Relaxed structures from a DFT study of Mo(C6H6)2 adsorbed on bare α-MoO3(010)

They can include metastable forms and reference structures, such as a clean host or a free molecule. Learned potentials proposed many of the starting structures, and made any amorphous part.

A slab (C12H12Mo19O54), relaxed in r2SCAN+rVV10 with the first 27 atoms held:
97
Lattice="11.0355 0 0 0 11.7096 0 0 0 27" pbc="T T F"
O 2.753 3.767 5
O 6.432 3.767 5
O 10.111 3.767 5
O 2.753 7.671 5
O 6.432 7.671 5
O 10.111 7.671 5
O 2.753 11.574 5
O 6.432 11.574 5
O 10.111 11.574 5
Mo 2.754 3.602 6.657
Mo 6.432 3.602 6.657
Mo 10.111 3.602 6.657
Mo 2.754 7.505 6.657
Mo 6.432 7.505 6.657
Mo 10.111 7.505 6.657
Mo 2.754 11.409 6.657
Mo 6.432 11.409 6.657
Mo 10.111 11.409 6.657
O 2.754 1.868 6.876
O 6.432 1.868 6.876
O 10.111 1.868 6.876
O 2.754 5.771 6.876
O 6.432 5.771 6.876
O 10.111 5.771 6.876
O 2.754 9.674 6.876
O 6.432 9.674 6.876
O 10.111 9.674 6.876
O 0.915 3.898 7.201
O 4.593 3.896 7.199
O 8.271 3.895 7.198
O 0.915 7.794 7.203
O 4.593 7.796 7.199
O 8.272 7.796 7.199
O 0.915 11.702 7.193
O 4.593 11.702 7.194
O 8.271 11.702 7.194
O 2.755 0.01 9.02
O 6.432 0.01 9.028
O 10.11 0.01 9.02
O 2.752 3.914 9.02
O 6.432 3.916 9.04
O 10.113 3.915 9.018
O 2.752 7.815 9.02
O 6.433 7.809 9.033
O 10.114 7.815 9.018
O 0.915 2.013 9.344
O 0.915 9.826 9.339
O 4.594 2.018 9.36
O 8.271 2.017 9.362
O 0.916 5.91 9.402
O 4.587 5.916 9.374
O 8.278 5.914 9.37
O 4.595 9.82 9.358
O 8.271 9.817 9.36
Mo 0.914 8.076 9.55
Mo 0.915 0.26 9.563
Mo 4.592 0.262 9.571
Mo 8.272 0.261 9.571
Mo 0.914 4.146 9.562
Mo 4.591 4.157 9.573
Mo 8.274 4.156 9.573
Mo 4.594 8.067 9.566
Mo 8.272 8.064 9.567
O 0.915 0.113 11.231
O 4.58 0.113 11.237
O 8.284 0.111 11.237
O 0.911 3.962 11.234
O 4.561 4.006 11.242
O 8.308 4.01 11.243
O 0.912 7.947 11.226
O 4.575 7.923 11.237
O 8.298 7.917 11.237
H 2.639 5.942 11.957
H 10.222 5.891 12.005
C 2.699 5.987 13.035
C 10.188 5.955 13.083
H 2.669 8.148 13.093
H 10.211 8.118 13.102
H 2.663 3.838 13.284
H 10.237 3.811 13.37
C 2.713 7.244 13.684
C 10.185 7.224 13.709
C 2.709 4.791 13.792
C 10.2 4.774 13.862
Mo 0.943 6.052 14.493
C 2.741 7.309 15.098
C 10.193 7.315 15.123
C 2.738 4.855 15.209
C 10.208 4.863 15.278
H 2.724 8.271 15.595
H 10.219 8.286 15.601
H 2.72 3.943 15.79
H 10.245 3.962 15.876
C 2.754 6.114 15.863
C 10.205 6.134 15.91
H 2.748 6.163 16.945
H 10.238 6.203 16.989

A slab (C12H12Mo19O54), relaxed in r2SCAN+rVV10 with the first 27 atoms held:
97
Lattice="11.0355 0 0 0 11.7096 0 0 0 27" pbc="T T F"
O 2.753 3.767 5
O 6.432 3.767 5
O 10.111 3.767 5
O 2.753 7.671 5
O 6.432 7.671 5
O 10.111 7.671 5
O 2.753 11.574 5
O 6.432 11.574 5
O 10.111 11.574 5
Mo 2.754 3.602 6.657
Mo 6.432 3.602 6.657
Mo 10.111 3.602 6.657
Mo 2.754 7.505 6.657
Mo 6.432 7.505 6.657
Mo 10.111 7.505 6.657
Mo 2.754 11.409 6.657
Mo 6.432 11.409 6.657
Mo 10.111 11.409 6.657
O 2.754 1.868 6.876
O 6.432 1.868 6.876
O 10.111 1.868 6.876
O 2.754 5.771 6.876
O 6.432 5.771 6.876
O 10.111 5.771 6.876
O 2.754 9.674 6.876
O 6.432 9.674 6.876
O 10.111 9.674 6.876
O 0.918 3.87 7.183
O 4.592 3.876 7.206
O 8.267 3.89 7.19
O 0.917 7.829 7.187
O 4.593 7.783 7.203
O 8.267 7.796 7.182
O 4.585 11.679 7.201
O 8.279 11.692 7.188
O 0.917 11.7 7.287
O 2.724 3.88 9.032
O 10.118 3.895 8.97
O 2.746 7.817 9.002
O 10.101 7.832 8.961
O 2.727 11.694 9.037
O 10.134 11.697 9.021
O 6.45 3.886 9.071
O 0.897 5.925 9.1
O 6.446 7.799 9.066
O 6.448 11.705 9.063
O 4.584 1.943 9.387
O 8.305 1.978 9.366
O 4.589 5.843 9.412
O 8.297 5.894 9.39
O 4.589 9.771 9.405
O 8.287 9.812 9.37
Mo 0.915 0.201 9.531
O 0.892 1.968 9.501
Mo 0.905 4.212 9.482
Mo 0.908 7.976 9.498
O 0.895 9.78 9.535
Mo 8.27 0.211 9.591
Mo 4.591 3.759 9.604
Mo 8.274 4.122 9.576
Mo 4.589 7.655 9.598
Mo 8.272 8.034 9.578
Mo 4.598 11.577 9.604
O 0.906 7.574 11.137
O 8.338 3.945 11.245
O 0.883 4.277 11.167
O 1.013 0.046 11.303
O 4.564 0.01 11.285
O 8.326 0.083 11.269
O 4.541 3.864 11.279
O 4.529 7.83 11.267
O 8.338 7.91 11.251
H 2.357 2.337 11.435
H 2.441 9.5 11.482
H 10.982 2.332 11.989
H 0.018 9.476 12.003
C 2.056 2.185 12.46
C 2.118 9.655 12.501
C 0.665 2.182 12.781
C 0.723 9.636 12.804
H 4.07 1.854 13.134
H 4.112 10.042 13.201
Mo 1.517 0.069 13.308
C 3.024 1.864 13.406
C 3.062 10.01 13.457
C 0.217 1.858 14.059
C 0.25 9.968 14.071
H 10.198 1.852 14.292
H 10.227 9.954 14.288
C 2.578 1.532 14.713
C 2.591 10.355 14.752
C 1.196 1.527 15.036
C 1.206 10.337 15.056
H 3.301 1.265 15.47
H 3.298 10.651 15.514
H 0.881 1.257 16.034
H 0.871 10.616 16.045

A slab (C12H12Mo19O54), relaxed in r2SCAN+rVV10 with the first 27 atoms held:
97
Lattice="11.0355 0 0 0 11.7096 0 0 0 27" pbc="T T F"
O 2.753 3.767 5
O 6.432 3.767 5
O 10.111 3.767 5
O 2.753 7.671 5
O 6.432 7.671 5
O 10.111 7.671 5
O 2.753 11.574 5
O 6.432 11.574 5
O 10.111 11.574 5
Mo 2.754 3.602 6.657
Mo 6.432 3.602 6.657
Mo 10.111 3.602 6.657
Mo 2.754 7.505 6.657
Mo 6.432 7.505 6.657
Mo 10.111 7.505 6.657
Mo 2.754 11.409 6.657
Mo 6.432 11.409 6.657
Mo 10.111 11.409 6.657
O 2.754 1.868 6.876
O 6.432 1.868 6.876
O 10.111 1.868 6.876
O 2.754 5.771 6.876
O 6.432 5.771 6.876
O 10.111 5.771 6.876
O 2.754 9.674 6.876
O 6.432 9.674 6.876
O 10.111 9.674 6.876
O 0.912 3.895 7.202
O 4.593 3.894 7.187
O 8.274 3.895 7.201
O 0.914 7.798 7.2
O 4.593 7.797 7.195
O 8.272 7.798 7.199
O 0.914 11.701 7.197
O 4.593 11.7 7.195
O 8.272 11.7 7.197
O 2.752 0.011 9.029
O 6.434 0.012 9.029
O 10.111 0.008 9.028
O 2.756 3.913 9.006
O 6.43 3.912 9.006
O 10.111 3.912 9.034
O 2.751 7.815 9.024
O 6.435 7.815 9.024
O 10.111 7.817 9.023
O 0.909 2.014 9.356
O 4.593 2.015 9.357
O 8.278 2.015 9.357
O 0.908 5.913 9.355
O 4.593 5.911 9.357
O 8.277 5.914 9.354
O 0.914 9.823 9.378
O 4.593 9.818 9.373
O 8.272 9.824 9.377
Mo 0.924 4.16 9.547
Mo 8.262 4.16 9.547
Mo 0.915 0.258 9.573
Mo 4.593 0.257 9.577
Mo 8.271 0.259 9.572
Mo 4.593 4.155 9.567
Mo 0.916 8.069 9.566
Mo 4.593 8.061 9.573
Mo 8.27 8.069 9.566
O 0.913 0.13 11.244
O 4.593 0.125 11.244
O 8.274 0.13 11.243
O 0.966 4.008 11.222
O 4.594 4.011 11.235
O 8.22 4.009 11.222
O 0.914 7.892 11.233
O 4.593 7.902 11.238
O 8.272 7.893 11.233
H 10.109 2.284 11.927
H 10.109 5.823 11.955
C 10.111 2.241 13.006
C 10.111 5.833 13.035
H 1.232 2.276 13.156
H 7.954 2.28 13.161
H 1.233 5.794 13.181
H 7.955 5.793 13.19
C 0.303 2.24 13.708
C 8.884 2.242 13.711
C 0.305 5.819 13.735
C 8.885 5.819 13.74
Mo 10.114 4.024 14.44
C 0.306 2.237 15.124
C 8.885 2.239 15.127
C 0.309 5.797 15.152
C 8.887 5.797 15.157
H 1.244 2.262 15.663
H 7.948 2.267 15.668
H 1.248 5.761 15.689
H 7.951 5.761 15.698
C 10.114 2.237 15.837
C 10.117 5.789 15.865
H 10.116 2.261 16.919
H 10.12 5.747 16.947

A slab (C12H12Mo19O54), relaxed in r2SCAN+rVV10 with the first 27 atoms held:
97
Lattice="11.0355 0 0 0 11.7096 0 0 0 27" pbc="T T F"
O 2.753 3.767 5
O 6.432 3.767 5
O 10.111 3.767 5
O 2.753 7.671 5
O 6.432 7.671 5
O 10.111 7.671 5
O 2.753 11.574 5
O 6.432 11.574 5
O 10.111 11.574 5
Mo 2.754 3.602 6.657
Mo 6.432 3.602 6.657
Mo 10.111 3.602 6.657
Mo 2.754 7.505 6.657
Mo 6.432 7.505 6.657
Mo 10.111 7.505 6.657
Mo 2.754 11.409 6.657
Mo 6.432 11.409 6.657
Mo 10.111 11.409 6.657
O 2.754 1.868 6.876
O 6.432 1.868 6.876
O 10.111 1.868 6.876
O 2.754 5.771 6.876
O 6.432 5.771 6.876
O 10.111 5.771 6.876
O 2.754 9.674 6.876
O 6.432 9.674 6.876
O 10.111 9.674 6.876
O 0.914 3.876 7.206
O 4.588 3.89 7.191
O 8.274 3.87 7.182
O 0.915 7.782 7.203
O 4.588 7.796 7.182
O 8.274 7.829 7.186
O 0.907 11.678 7.202
O 4.599 11.692 7.189
O 8.274 11.7 7.286
O 6.439 3.896 8.969
O 10.081 3.881 9.03
O 6.422 7.831 8.961
O 10.103 7.817 9
O 6.454 11.697 9.016
O 10.082 11.694 9.036
O 2.771 3.885 9.074
O 8.254 5.925 9.097
O 2.767 7.799 9.069
O 2.769 11.705 9.07
O 0.904 1.942 9.389
O 4.626 1.978 9.367
O 0.91 5.843 9.415
O 4.618 5.894 9.392
O 0.909 9.771 9.405
O 4.609 9.812 9.37
Mo 8.27 0.202 9.527
O 8.248 1.97 9.498
Mo 8.262 4.212 9.48
Mo 8.265 7.975 9.496
O 8.251 9.779 9.534
Mo 4.591 0.211 9.593
Mo 0.911 3.758 9.606
Mo 4.596 4.122 9.577
Mo 0.91 7.656 9.6
Mo 4.594 8.034 9.579
Mo 0.916 11.577 9.608
O 8.263 7.571 11.134
O 4.662 3.944 11.246
O 8.241 4.279 11.165
O 0.87 0.007 11.289
O 8.355 0.048 11.299
O 4.655 0.082 11.27
O 0.855 3.86 11.281
O 0.845 7.832 11.268
O 4.663 7.911 11.252
H 9.686 2.341 11.465
H 9.767 9.505 11.496
H 7.264 2.334 11.968
H 7.333 9.479 11.97
C 9.364 2.185 12.483
C 9.425 9.655 12.508
C 7.966 2.181 12.774
C 8.024 9.635 12.785
H 0.327 1.852 13.198
H 0.369 10.039 13.248
Mo 8.81 0.066 13.313
C 10.311 1.861 13.448
C 10.351 10.006 13.484
C 7.491 1.85 14.041
C 7.526 9.962 14.043
H 6.464 9.948 14.239
H 6.431 1.842 14.25
C 9.838 1.524 14.745
C 9.855 10.346 14.771
C 8.449 1.517 15.037
C 8.464 10.326 15.048
H 10.545 1.254 15.516
H 10.548 10.638 15.547
H 8.115 1.242 16.028
H 8.114 10.601 16.033

A slab (C12H12Mo19O54), relaxed in r2SCAN+rVV10 with the first 27 atoms held:
97
Lattice="11.0355 0 0 0 11.7096 0 0 0 27" pbc="T T F"
O 2.753 3.767 5
O 6.432 3.767 5
O 10.111 3.767 5
O 2.753 7.671 5
O 6.432 7.671 5
O 10.111 7.671 5
O 2.753 11.574 5
O 6.432 11.574 5
O 10.111 11.574 5
Mo 2.754 3.602 6.657
Mo 6.432 3.602 6.657
Mo 10.111 3.602 6.657
Mo 2.754 7.505 6.657
Mo 6.432 7.505 6.657
Mo 10.111 7.505 6.657
Mo 2.754 11.409 6.657
Mo 6.432 11.409 6.657
Mo 10.111 11.409 6.657
O 2.754 1.868 6.876
O 6.432 1.868 6.876
O 10.111 1.868 6.876
O 2.754 5.771 6.876
O 6.432 5.771 6.876
O 10.111 5.771 6.876
O 2.754 9.674 6.876
O 6.432 9.674 6.876
O 10.111 9.674 6.876
O 4.587 3.889 7.183
O 8.277 3.889 7.179
O 0.915 7.785 7.211
O 4.587 7.799 7.175
O 8.277 7.798 7.175
O 4.584 11.702 7.178
O 8.279 11.701 7.173
O 0.916 0.001 7.26
O 0.916 3.857 7.264
O 2.759 0.023 9.017
O 6.434 0.008 9.027
O 10.104 0.015 8.998
O 2.77 3.879 9.009
O 6.433 3.889 9.03
O 10.095 3.89 8.992
O 2.783 7.809 9.029
O 6.432 7.822 8.99
O 10.084 7.808 9.027
O 4.615 1.993 9.382
O 8.258 1.993 9.37
O 0.922 5.854 9.372
O 4.613 5.897 9.36
O 8.249 5.897 9.366
O 0.921 9.75 9.371
O 4.602 9.836 9.356
O 8.261 9.834 9.356
Mo 0.916 4.047 9.507
Mo 0.915 11.531 9.5
Mo 4.596 0.23 9.586
Mo 8.274 0.231 9.581
Mo 4.596 4.146 9.577
Mo 8.275 4.144 9.574
Mo 0.916 7.781 9.6
Mo 4.592 8.063 9.563
Mo 8.275 8.061 9.564
O 0.895 1.976 9.866
O 4.543 4.008 11.249
O 8.349 3.995 11.245
O 4.585 7.912 11.228
O 8.287 7.912 11.229
O 0.869 11.67 11.238
O 4.544 0.083 11.256
O 8.346 0.087 11.25
O 0.872 3.993 11.253
O 0.905 7.83 11.261
Mo 0.748 1.977 11.821
H 5.803 2.08 12.303
H 9.057 1.997 13.135
C 6.294 2.038 13.268
H 10.346 4.125 13.337
H 6.313 11.603 13.332
H 10.304 11.551 13.309
C 10.116 1.985 13.352
C 10.822 0.77 13.508
C 10.845 3.185 13.525
H 6.416 4.171 13.458
C 1.19 0.756 13.714
C 1.214 3.171 13.724
H 1.759 4.103 13.682
H 1.716 11.523 13.665
C 1.935 1.956 13.765
C 6.578 0.806 13.85
H 3.013 1.944 13.859
C 6.636 3.217 13.922
C 7.211 0.755 15.088
C 7.268 3.164 15.16
H 7.435 11.506 15.542
C 7.557 1.934 15.742
H 7.537 4.082 15.671
H 8.05 1.893 16.707

A slab (C12H12Mo19O54, net moment 2 μB), relaxed in r2SCAN+rVV10 with the first 27 atoms held:
97
Lattice="11.0355 0 0 0 11.7096 0 0 0 27" pbc="T T F"
O 2.753 3.767 5
O 6.432 3.767 5
O 10.111 3.767 5
O 2.753 7.671 5
O 6.432 7.671 5
O 10.111 7.671 5
O 2.753 11.574 5
O 6.432 11.574 5
O 10.111 11.574 5
Mo 2.754 3.602 6.657
Mo 6.432 3.602 6.657
Mo 10.111 3.602 6.657
Mo 2.754 7.505 6.657
Mo 6.432 7.505 6.657
Mo 10.111 7.505 6.657
Mo 2.754 11.409 6.657
Mo 6.432 11.409 6.657
Mo 10.111 11.409 6.657
O 2.754 1.868 6.876
O 6.432 1.868 6.876
O 10.111 1.868 6.876
O 2.754 5.771 6.876
O 6.432 5.771 6.876
O 10.111 5.771 6.876
O 2.754 9.674 6.876
O 6.432 9.674 6.876
O 10.111 9.674 6.876
O 0.915 3.902 7.2
O 4.594 3.898 7.195
O 8.271 3.889 7.202
O 0.915 7.796 7.201
O 4.593 7.798 7.199
O 8.271 7.789 7.204
O 0.914 11.704 7.189
O 4.594 11.704 7.192
O 8.271 11.696 7.199
O 2.754 0.005 9.011
O 6.418 0.009 9.032
O 10.124 0.009 9.022
O 2.752 3.909 9.003
O 6.417 3.923 9.037
O 10.128 3.919 9.016
O 2.748 7.811 9.01
O 6.416 7.811 9.042
O 10.131 7.814 9.023
O 0.928 2.018 9.329
O 0.928 9.833 9.339
O 4.579 2.022 9.354
O 8.27 1.992 9.374
O 0.933 5.916 9.406
O 4.565 5.919 9.372
O 8.279 5.891 9.387
O 4.577 9.822 9.359
O 8.271 9.787 9.375
Mo 0.915 4.157 9.544
Mo 0.915 8.09 9.547
Mo 8.272 0.208 9.582
Mo 0.914 0.272 9.556
Mo 4.592 0.271 9.566
Mo 8.273 4.101 9.582
Mo 4.594 4.165 9.563
Mo 8.273 8.008 9.583
Mo 4.592 8.075 9.565
O 0.913 0.128 11.227
O 4.581 0.12 11.234
O 8.287 0.078 11.249
O 0.913 3.953 11.219
O 4.57 4.006 11.235
O 4.564 7.923 11.238
O 0.913 7.953 11.228
O 8.304 3.973 11.254
O 8.305 7.884 11.255
H 2.634 5.99 11.888
H 10.236 5.978 11.906
C 10.186 5.943 12.985
C 2.697 5.954 12.966
H 2.666 3.794 13.055
H 10.229 3.784 13.076
H 2.653 8.104 13.181
H 10.223 8.094 13.197
C 2.711 4.706 13.633
C 10.185 4.696 13.653
C 2.703 7.16 13.706
C 10.182 7.151 13.723
Mo 0.932 5.906 14.419
C 2.733 4.662 15.049
C 10.18 4.654 15.07
C 2.724 7.119 15.123
C 10.177 7.111 15.141
H 2.712 3.709 15.559
H 10.211 3.701 15.581
H 2.697 8.04 15.69
H 10.206 8.032 15.706
C 2.739 5.869 15.797
C 10.175 5.862 15.817
H 2.724 5.838 16.878
H 10.203 5.832 16.898

A slab (C12H12Mo19O54), relaxed in r2SCAN+rVV10 with the first 27 atoms held:
97
Lattice="11.0355 0 0 0 11.7096 0 0 0 27" pbc="T T F"
O 2.753 3.767 5
O 6.432 3.767 5
O 10.111 3.767 5
O 2.753 7.671 5
O 6.432 7.671 5
O 10.111 7.671 5
O 2.753 11.574 5
O 6.432 11.574 5
O 10.111 11.574 5
Mo 2.754 3.602 6.657
Mo 6.432 3.602 6.657
Mo 10.111 3.602 6.657
Mo 2.754 7.505 6.657
Mo 6.432 7.505 6.657
Mo 10.111 7.505 6.657
Mo 2.754 11.409 6.657
Mo 6.432 11.409 6.657
Mo 10.111 11.409 6.657
O 2.754 1.868 6.876
O 6.432 1.868 6.876
O 10.111 1.868 6.876
O 2.754 5.771 6.876
O 6.432 5.771 6.876
O 10.111 5.771 6.876
O 2.754 9.674 6.876
O 6.432 9.674 6.876
O 10.111 9.674 6.876
O 0.912 3.898 7.201
O 4.592 3.889 7.19
O 8.274 3.898 7.199
O 0.914 7.801 7.2
O 4.593 7.792 7.198
O 8.272 7.801 7.198
O 0.914 11.702 7.196
O 4.593 11.696 7.199
O 8.272 11.703 7.195
O 2.739 0.017 9.034
O 6.447 0.017 9.031
O 10.11 0.008 9.02
O 2.743 3.919 9.01
O 6.442 3.92 9.004
O 10.11 3.911 9.022
O 2.738 7.819 9.028
O 6.448 7.82 9.025
O 10.11 7.819 9.013
O 8.292 5.923 9.35
O 0.894 2.022 9.353
O 4.593 1.998 9.37
O 8.29 2.024 9.351
O 0.892 5.919 9.355
O 4.594 5.892 9.369
O 0.901 9.831 9.381
O 4.593 9.797 9.386
O 8.283 9.834 9.376
Mo 0.923 4.169 9.54
Mo 8.26 4.173 9.534
Mo 4.593 0.215 9.588
Mo 0.914 0.27 9.569
Mo 8.27 0.272 9.566
Mo 4.593 4.111 9.579
Mo 4.593 8.017 9.585
Mo 0.915 8.079 9.562
Mo 8.27 8.083 9.559
O 0.91 0.144 11.244
O 8.273 0.144 11.241
O 0.958 4.011 11.219
O 4.596 3.988 11.249
O 8.218 4.015 11.212
O 0.912 7.894 11.231
O 8.271 7.899 11.228
O 4.594 0.102 11.255
O 4.594 7.874 11.251
H 10.094 2.299 11.866
H 10.096 5.857 11.871
C 10.08 2.26 12.946
C 10.085 5.875 12.951
H 1.197 2.296 13.123
H 7.923 2.31 13.066
H 1.202 5.828 13.121
H 7.929 5.835 13.076
C 8.843 2.27 13.632
C 8.85 5.864 13.64
C 0.262 2.263 13.664
C 0.269 5.86 13.665
Mo 10.067 4.063 14.365
C 8.822 2.284 15.049
C 0.245 2.275 15.081
C 0.256 5.841 15.083
C 8.833 5.845 15.057
H 1.175 2.308 15.633
H 7.878 2.323 15.575
H 1.187 5.801 15.632
H 7.89 5.808 15.585
C 10.042 2.286 15.777
C 10.054 5.836 15.781
H 10.028 2.326 16.858
H 10.043 5.792 16.862
